Relaxed structures: Fm-3m ThP(100) on Fm-3m Au(100)

1 cell of ThP(100) on 2 of Au(100), with [01-1] along [001]; the film is strained by −0.7% and −0.7% in the plane and +0.4% along its normal. The learned potential PET-MAD placed the film on the substrate, for up to three pairs of terminations. DFT then relaxed up to 6 Å on each side of the interface, with the rest of the substrate held and the rest of the film rigid, and the same atoms of each slab alone.

The interface (12 Au, 4 P and 4 Th atoms), relaxed in r2SCAN+rVV10:
20
Lattice="2.9074 2.9074 0 -2.9074 2.9074 0 0 0 35.84" pbc="T T F"
Au -1.451 4.355 7.066
Au 1.456 4.355 7.066
Au 0.001 2.9 9.103
Au 0.001 5.807 9.103
Au -1.447 1.457 11.171
Au -1.447 4.364 11.171
Au -2.902 2.911 13.193
Au 0.006 2.911 13.193
Au -1.449 1.457 15.211
Au -1.45 4.364 15.223
Au 0.002 0.003 17.306
Au 0.003 2.911 17.307
Th -1.457 4.355 19.815
P 1.449 4.355 20.153
P -1.458 4.354 22.821
Th 1.449 4.353 22.98
Th -1.458 4.354 25.851
P 1.447 4.353 25.861
Th 1.449 4.347 28.646
P -1.458 4.348 28.851

The strained slab of Fm-3m ThP(100) alone (4 P and 4 Th atoms), relaxed in r2SCAN+rVV10:
8
Lattice="2.9074 2.9074 0 -2.9074 2.9074 0 0 0 22.4" pbc="T T F"
P 1.449 4.348 6.728
Th -1.459 4.348 6.965
P -1.459 4.351 9.744
Th 1.448 4.351 9.773
Th -1.458 4.354 12.652
P 1.447 4.352 12.662
Th 1.449 4.346 15.447
P -1.458 4.348 15.652
